Relaxed structures: Fd-3m La2Hf2O7(110) on P21/c LaTaO4(100)

1 cell of La2Hf2O7(110) on 2 of LaTaO4(100), with [1-10] along [001]; the film is strained by +3.6% and +2.7% in the plane and −2.0% along its normal. The learned potential PET-MAD placed the film on the substrate, for up to three pairs of terminations. DFT then relaxed up to 6 Å on each side of the interface, with the rest of the substrate held and the rest of the film rigid, and the same atoms of each slab alone.

The interface (20 Hf, 44 La, 166 O and 24 Ta atoms), relaxed in r2SCAN+rVV10:
254
Lattice="0 7.7989 0 -11.1223 0 0 0 0 56" pbc="T T F"
O -11.079 1.826 7.485
O -5.517 1.826 7.485
O -8.385 5.723 7.485
O -2.824 5.723 7.485
O -8.281 1.549 7.801
O -2.72 1.549 7.801
O -5.62 5.449 7.801
O -0.059 5.449 7.801
La -7.017 3.585 8.097
La -1.456 3.585 8.097
La -6.885 7.484 8.104
La -1.324 7.484 8.104
Ta -9.809 1.712 8.912
Ta -4.247 1.712 8.912
Ta -9.654 5.61 8.913
Ta -4.093 5.61 8.913
O -9.312 3.674 9.006
O -3.75 3.674 9.006
O -10.151 7.573 9.003
O -4.59 7.573 9.003
O -6.008 2.254 9.934
O -0.446 2.254 9.934
O -7.895 6.155 9.935
O -2.334 6.155 9.935
O -8.781 1.475 10.644
O -3.22 1.475 10.644
O -10.682 5.376 10.645
O -5.121 5.376 10.645
O -6.486 0.027 11.535
O -0.924 0.027 11.535
O -7.417 3.927 11.536
O -1.855 3.927 11.536
Ta -7.049 1.917 11.554
Ta -1.488 1.917 11.554
Ta -6.853 5.817 11.555
Ta -1.292 5.817 11.555
O -5.617 2.197 12.815
O -0.056 2.197 12.815
O -8.286 6.096 12.815
O -2.725 6.096 12.815
La -9.851 0.104 12.864
La -4.29 0.104 12.864
La -9.613 4.004 12.864
La -4.052 4.004 12.864
O -8.25 1.884 13.157
O -2.689 1.884 13.157
O -5.653 5.783 13.157
O -0.092 5.783 13.157
O -11.03 0.253 14.908
O -5.469 0.253 14.908
O -8.434 4.153 14.908
O -2.873 4.153 14.908
La -7.07 2.033 15.201
La -1.509 2.033 15.201
O -11.067 3.839 15.249
O -5.506 3.839 15.249
La -6.833 5.932 15.201
La -1.271 5.932 15.201
O -8.397 7.739 15.249
O -2.836 7.739 15.249
Ta -9.821 0.177 16.513
Ta -4.26 0.177 16.513
O -9.263 2.111 16.518
O -3.702 2.111 16.518
Ta -9.643 4.077 16.513
Ta -4.082 4.077 16.513
O -10.201 6.011 16.518
O -4.64 6.011 16.518
O -6.032 0.714 17.362
O -0.471 0.714 17.362
O -7.871 4.613 17.362
O -2.31 4.613 17.362
O -10.651 3.814 18.169
O -5.09 3.814 18.169
O -8.813 7.713 18.169
O -3.252 7.713 18.169
Ta -7.04 0.451 19.018
Ta -1.479 0.451 19.018
O -7.421 2.416 19.013
O -1.86 2.416 19.013
Ta -6.863 4.35 19.018
Ta -1.301 4.35 19.018
O -6.482 6.316 19.013
O -0.921 6.316 19.013
O -5.617 0.688 20.281
O -0.056 0.688 20.281
La -9.613 2.494 20.33
La -4.052 2.494 20.33
O -8.286 4.587 20.281
O -2.725 4.587 20.281
La -9.851 6.394 20.33
La -4.29 6.394 20.33
O -8.25 0.375 20.623
O -2.689 0.375 20.623
O -5.653 4.274 20.623
O -0.092 4.274 20.623
O -8.434 2.643 22.374
O -2.873 2.643 22.374
O -11.03 6.543 22.374
O -5.469 6.543 22.374
La -7.07 0.524 22.667
La -1.509 0.524 22.667
O -11.067 2.33 22.716
O -5.506 2.33 22.716
La -6.833 4.423 22.667
La -1.271 4.423 22.667
O -8.397 6.23 22.716
O -2.836 6.23 22.716
O -9.258 0.605 23.98
O -3.715 0.601 24.013
Ta -9.598 2.581 23.976
Ta -4.112 2.595 23.97
O -10.186 4.49 23.997
O -4.662 4.501 23.969
Ta -9.793 6.474 23.986
Ta -4.294 6.494 23.975
O -2.301 3.141 24.782
O -0.472 7.022 24.783
O -7.856 3.043 24.868
O -6.023 6.959 24.893
O -5.084 2.33 25.626
O -3.233 6.114 25.594
O -8.808 6.204 25.625
O -10.596 2.296 25.691
O -1.856 0.902 26.355
Ta -1.263 2.781 26.355
O -0.885 4.797 26.417
Ta -1.48 6.686 26.391
O -7.373 0.896 26.605
Ta -6.877 2.847 26.645
O -6.524 4.795 26.575
Ta -7.053 6.745 26.652
La -4.028 1.013 27.597
O -2.723 3.087 27.61
La -9.898 4.879 27.743
La -4.275 4.872 27.669
O -0.071 6.969 27.682
O -8.411 3.06 27.754
O -5.513 6.945 27.769
La -9.609 0.974 27.871
O -2.693 6.717 27.983
O -5.603 2.759 28.094
O -0.268 2.753 28.121
O -8.316 6.64 28.11
Hf -1.666 3.072 29.65
O -2.786 1.372 29.769
O -3.015 4.53 29.85
O -11.084 4.821 29.909
La -1.337 6.94 29.898
O -10.643 0.837 29.962
O -1.109 2.935 31.597
La -4.512 0.874 31.721
O -5.99 6.809 31.651
O -2.954 6.855 31.704
O -5.593 2.917 31.776
Hf -10.328 4.748 31.845
La -4.494 4.969 31.756
Hf -10.2 1.027 31.891
O -9.388 2.912 31.855
O -10.972 6.779 31.901
O -8.546 0.553 32.923
O -8.613 5.277 32.876
La -7.329 2.941 33.211
Hf -7.167 6.791 33.349
O -0.31 1.161 33.458
O -0.309 4.64 33.481
Hf -1.618 2.895 33.576
La -1.677 6.813 33.597
O -3.094 1.428 33.733
O -3.086 4.388 33.744
O -5.86 0.578 33.871
O -5.892 5.204 33.885
O -8.568 2.914 35.311
O -8.069 6.792 35.297
O -3.562 6.801 35.323
Hf -4.456 0.977 35.352
O -0.726 2.889 35.377
Hf -4.451 4.823 35.361
La -9.906 4.901 35.432
La -9.938 0.95 35.456
O -5.209 2.902 35.454
O -0.145 6.815 35.475
O -5.807 0.59 36.879
O -3.007 1.315 36.876
O -3.012 4.486 36.878
O -5.805 5.22 36.875
La -7.189 2.904 37.213
Hf -1.628 2.904 37.213
Hf -7.187 6.802 37.214
La -1.628 6.804 37.211
O -0.243 1.318 37.549
O -8.571 0.589 37.55
O -0.246 4.49 37.55
O -8.569 5.218 37.553
Hf -9.969 0.955 39.072
La -4.407 0.954 39.072
O -9.103 2.903 39.071
O -5.77 2.904 39.072
O -2.522 2.902 39.073
Hf -9.97 4.854 39.073
La -4.408 4.853 39.072
O -10.833 6.804 39.077
O -6.293 6.799 39.073
O -3.045 6.803 39.072
O -8.573 0.587 40.596
O -0.244 1.32 40.593
O -0.246 4.489 40.597
O -8.568 5.215 40.594
La -7.189 2.905 40.929
Hf -1.626 2.903 40.933
Hf -7.19 6.804 40.931
La -1.628 6.803 40.931
O -5.807 0.591 41.269
O -3.007 1.318 41.272
O -3.01 4.489 41.269
O -5.804 5.217 41.267
La -9.969 0.954 42.79
Hf -4.409 0.955 42.791
O -8.606 2.903 42.791
O -5.272 2.904 42.795
O -0.732 2.899 42.791
La -9.969 4.854 42.791
Hf -4.408 4.854 42.79
O -8.083 6.801 42.791
O -3.542 6.802 42.789
O -0.209 6.804 42.791
O -5.782 0.57 44.3
O -2.99 1.298 44.281
O -2.991 4.508 44.288
O -5.813 5.225 44.276
Hf -1.729 2.902 44.549
La -1.773 6.786 44.543
Hf -7.091 6.793 44.801
O -0.294 1.285 44.907
La -7.216 2.947 44.866
O -0.304 4.535 44.908
O -8.532 0.55 45.176
O -8.54 5.258 45.189
Hf -10.149 1.046 46.378
O -9.313 2.914 46.376
O -5.599 2.903 46.43
O -2.504 2.887 46.419
Hf -10.191 4.778 46.41
La -4.437 0.914 46.529
O -5.94 6.803 46.528
O -2.819 6.83 46.542
La -4.375 4.862 46.626
O -10.746 6.813 46.649
O -0.236 1.352 47.983
O -0.254 4.337 47.966
Hf -1.793 2.94 48.209
La -1.461 7.074 48.314
O -2.843 1.148 48.538
O -3.007 4.501 48.546

The strained slab of Fd-3m La2Hf2O7(110) alone (20 Hf, 20 La and 70 O atoms), relaxed in r2SCAN+rVV10:
110
Lattice="0 7.7989 0 -11.1223 0 0 0 0 32" pbc="T T F"
O -2.955 4.527 6.54
O -2.839 1.165 6.556
La -1.468 7.026 6.766
Hf -1.773 2.943 6.868
O -0.224 1.353 7.075
O -0.238 4.368 7.088
La -4.337 4.857 8.478
O -10.821 6.815 8.462
O -5.88 6.807 8.534
O -2.826 6.826 8.546
La -4.383 0.941 8.552
O -5.6 2.908 8.595
Hf -10.188 1.041 8.706
O -9.36 2.912 8.722
O -2.459 2.901 8.662
Hf -10.218 4.79 8.677
O -8.534 0.538 9.839
O -8.521 5.277 9.789
La -7.275 2.959 10.107
O -0.311 1.27 10.189
O -0.318 4.55 10.181
Hf -7.074 6.799 10.202
La -1.747 6.793 10.542
Hf -1.73 2.905 10.564
O -5.825 0.602 10.762
O -3.029 1.325 10.786
O -3.029 4.491 10.779
O -5.855 5.193 10.775
O -8.569 2.899 12.214
O -8.057 6.811 12.209
La -9.839 0.882 12.299
Hf -4.473 0.968 12.282
O -0.702 2.931 12.3
La -9.926 4.847 12.333
Hf -4.474 4.837 12.276
O -3.547 6.801 12.273
O -0.157 6.792 12.308
O -5.212 2.903 12.359
O -5.815 0.59 13.797
O -3.014 1.315 13.794
O -3.02 4.486 13.796
O -5.812 5.219 13.793
La -7.196 2.903 14.131
Hf -1.636 2.904 14.131
Hf -7.194 6.802 14.133
La -1.636 6.804 14.129
O -8.579 0.589 14.468
O -0.25 1.318 14.467
O -0.254 4.49 14.469
O -8.576 5.217 14.472
Hf -9.977 0.954 15.99
La -4.415 0.954 15.991
O -9.11 2.902 15.989
O -5.778 2.904 15.99
O -2.529 2.901 15.991
Hf -9.978 4.854 15.991
La -4.416 4.853 15.99
O -10.841 6.803 15.995
O -6.301 6.798 15.991
O -3.053 6.802 15.99
O -8.581 0.586 17.514
O -0.251 1.32 17.512
O -0.254 4.489 17.515
O -8.576 5.214 17.512
La -7.197 2.904 17.847
Hf -7.197 6.803 17.85
La -1.635 6.803 17.849
Hf -1.633 2.902 17.851
O -5.815 0.591 18.187
O -3.015 1.318 18.19
O -3.018 4.488 18.187
O -5.812 5.217 18.186
La -9.977 0.954 19.708
Hf -4.417 0.954 19.71
O -8.614 2.903 19.709
O -5.279 2.904 19.713
O -0.74 2.899 19.709
La -9.976 4.854 19.709
Hf -4.415 4.854 19.708
O -8.09 6.801 19.709
O -3.549 6.802 19.708
O -0.216 6.804 19.709
O -5.79 0.57 21.218
O -2.997 1.298 21.199
O -2.999 4.507 21.207
O -5.821 5.225 21.195
Hf -1.736 2.902 21.467
La -1.78 6.786 21.461
Hf -7.098 6.792 21.719
O -0.301 1.285 21.825
La -7.224 2.947 21.784
O -0.311 4.535 21.826
O -8.539 0.549 22.095
O -8.547 5.258 22.108
Hf -10.156 1.045 23.296
O -9.32 2.914 23.295
O -5.607 2.902 23.349
O -2.511 2.886 23.337
Hf -10.199 4.777 23.328
La -4.444 0.914 23.447
O -5.947 6.803 23.446
La -4.383 4.862 23.544
O -2.826 6.83 23.46
O -10.754 6.813 23.567
O -0.244 1.352 24.901
O -0.262 4.337 24.884
Hf -1.8 2.94 25.127
La -1.468 7.074 25.232
O -2.85 1.147 25.456
O -3.014 4.5 25.464
